Relaxed surfaces of BiAsLi2S4 (P21)

Miller indices refer to the conventional cell with roughly a = 3.9 Å, b = 15.2 Å, c = 5.8 Å, beta = 90.5°. A slab's termination, or an adsorbate's site, needn't be the most stable one. Unless it was free, the lattice is the bulk crystal's, which may come from another functional.

A (010) slab (2 As, 2 Bi, 4 Li and 8 S atoms), relaxed in r2SCAN+D4 with the first 8 atoms held:
16
Lattice="3.9494 0 0 0.1395 5.8458 0 0 0 27.2235" pbc="T T F"
As 0.383 2.88 10.803
S 0.703 0.69 11.228
S 2.757 3.441 12.29
Li 2.706 0.048 12.53
Li 3.238 2.997 14.694
S 3.216 0.523 14.805
S 1.21 3.451 16.188
Bi 1.276 0.142 16.528
S 0.902 5.405 7.188
Li 0.878 2.959 7.438
S 2.867 2.424 8.701
Bi 2.865 5.693 8.935
As 3.703 2.946 18.34
S 3.407 5.158 18.748
S 1.306 2.452 19.836
Li 1.277 0.005 19.909

A (001) slab (4 As, 4 Bi, 8 Li and 16 S atoms), relaxed in r2SCAN+D4 with the first 8 atoms held:
32
Lattice="3.9494 0 0 0 14.9275 0 0 0 27.1878" pbc="T T F"
S 2.879 8.626 13.066
S 1.331 12.524 13.076
Li 0.851 10.12 13.519
As 0.383 6.547 13.551
As 3.706 14.01 13.637
Li 3.238 2.656 13.668
S 1.21 1.162 14.121
S 2.757 5.06 14.112
S 1.156 12.47 7.254
As 3.834 14.221 7.758
S 1.241 1.129 8.249
Li 3.176 11.515 8.261
S 0.745 10.006 10.033
S 3.3 13.584 9.975
Bi 2.73 8.305 10.545
Li 1.271 12.345 10.582
Bi 1.434 0.82 10.728
S 3.319 2.549 11.221
S 0.646 6.105 11.352
Li 2.594 4.71 11.595
Li 1.495 12.174 15.593
S 3.443 13.569 15.836
S 0.77 10.012 15.967
Bi 2.655 8.284 16.46
Bi 1.359 0.841 16.642
Li 2.818 4.882 16.606
S 3.344 2.542 17.155
S 0.789 6.12 17.213
Li 0.913 4.051 18.926
S 2.848 8.593 18.939
As 0.255 6.757 19.43
S 2.933 5.006 19.933

A (150) slab (10 As, 10 Bi, 20 Li and 40 S atoms), relaxed in r2SCAN+D4 with the first 21 atoms held:
80
Lattice="5.8475 0 0 -0.471 24.7496 0 0 0 25.0979" pbc="T T F"
As 2.677 10.251 10.61
S 4.858 10.804 10.724
Li 2.491 14.872 11.993
S 1.992 17.297 12.033
S 4.965 14.969 12.059
Li 2.885 2.171 12.24
S 3.29 4.698 12.202
Bi 5.298 17.617 12.217
As 2.417 20.551 12.179
S 0.412 2.209 12.35
S 2.941 22.713 12.407
Bi -0.016 4.788 12.56
Li 5.395 22.834 12.616
S 0.236 20.51 12.742
S 2.153 9.881 12.753
Li 5.546 10.05 12.926
As 2.771 7.102 12.991
S 4.952 7.655 13.105
Li 2.585 11.723 14.374
S 5.059 11.82 14.441
S 2.087 14.148 14.414
S 3.053 10.554 7.196
S 5.025 21.214 7.183
Li 2.541 21.181 7.319
S 2.139 23.609 7.276
S 0.165 8.129 7.546
Bi -0.417 23.81 7.478
As 2.82 2.162 7.62
S 0.589 2.015 7.71
S 3.197 4.278 7.741
Li 2.633 8.31 7.677
Li 5.618 4.319 7.844
Bi 5.327 10.902 7.91
S 4.678 13.642 8.335
Li 5.498 15.858 8.448
As 2.411 13.577 8.451
S 1.997 15.742 8.635
S 4.931 18.028 9.543
S 1.988 20.454 9.576
Li 2.473 17.833 9.733
Bi 5.272 20.546 9.737
As 2.396 23.723 9.678
S 3.357 1.215 9.886
Li 2.801 5.295 9.907
S 0.366 5.153 10.001
S 3.232 7.648 9.954
Bi -0.04 7.787 10.031
Li 0.036 1.526 10.052
S 0.128 23.79 10.091
S 2.038 12.788 10.642
Li 5.453 13.168 10.574
Bi 5.329 14.367 14.609
Li 2.602 23.512 14.641
S 3.518 1.216 14.748
As 2.523 17.438 14.66
S 3.05 19.678 14.726
S 0.16 23.849 14.795
Bi 0.215 1.768 15.011
S 0.299 17.466 15.041
Li -0.35 19.801 15.042
S 2.242 6.712 15.25
As 2.682 4.404 15.426
Li 5.564 7.074 15.394
S 4.959 4.558 15.489
S 2.212 11.049 16.665
As 2.46 14.457 16.795
Li 2.375 20.623 16.824
Li 2.814 8.781 16.87
Bi 5.579 11.077 17.005
S 3.011 16.71 17.008
As 3.205 0.885 17.057
S 5.189 8.603 17.105
S 3.056 23.233 17.085
S 0.003 20.657 17.22
Li 5.49 16.71 17.256
Bi -0.149 23.115 17.284
S 2.237 3.908 17.511
S 0.387 14.439 17.492
Li 5.603 3.939 17.715
S 5.185 1.464 17.78

A (120) slab (6 As, 6 Bi, 12 Li and 24 S atoms), relaxed in r2SCAN+D4 with the first 16 atoms held:
48
Lattice="5.8475 0 0 -0.1884 16.8874 0 0 0 24.4013" pbc="T T F"
S 5.046 3.353 10.743
S 3.223 13.01 10.72
As 2.865 2.804 10.873
Li 5.678 13.208 10.859
S 3.384 0.292 11.175
As 2.7 10.954 11.429
Bi 0.079 0.525 11.462
S 0.519 11.155 11.956
Li 2.791 14.905 12.278
S 0.317 14.986 12.363
S 2.275 7.944 12.672
Bi 5.581 8.312 12.703
S 2.342 3.375 12.972
Li 5.735 3.601 13.058
Li 2.774 5.73 13.662
S 5.248 5.845 13.681
S 4.925 5.305 7.314
As 2.859 4.595 7.414
S 3.339 2.26 7.596
S 3.084 14.895 7.57
Li 5.456 14.985 7.693
Bi 5.773 2.676 8.218
As 2.698 12.895 8.335
S 0.454 12.93 8.546
S 2.092 9.535 8.602
S 0.38 0.141 8.8
Li 2.626 16.878 8.823
Bi 5.715 10.201 9.243
S 2.198 5.108 9.531
Li 5.632 5.566 9.579
Li 2.68 7.575 9.9
S 5.142 7.714 10.267
S 3.377 11.288 13.574
S 5.197 1.47 14.123
Li 5.717 11.376 14.275
As 3.015 0.883 14.403
S 3.266 15.336 14.714
As 2.578 8.626 14.923
Bi 0.02 15.313 14.969
Li 2.58 12.966 15.191
S 0.622 9.356 15.469
S 0.265 13.026 15.83
S 2.377 6.408 15.972
Li 0.334 2.142 16.21
Bi 5.594 6.356 16.235
S 2.625 1.508 16.465
Li 3.175 3.832 16.738
S 5.484 4.111 17.242
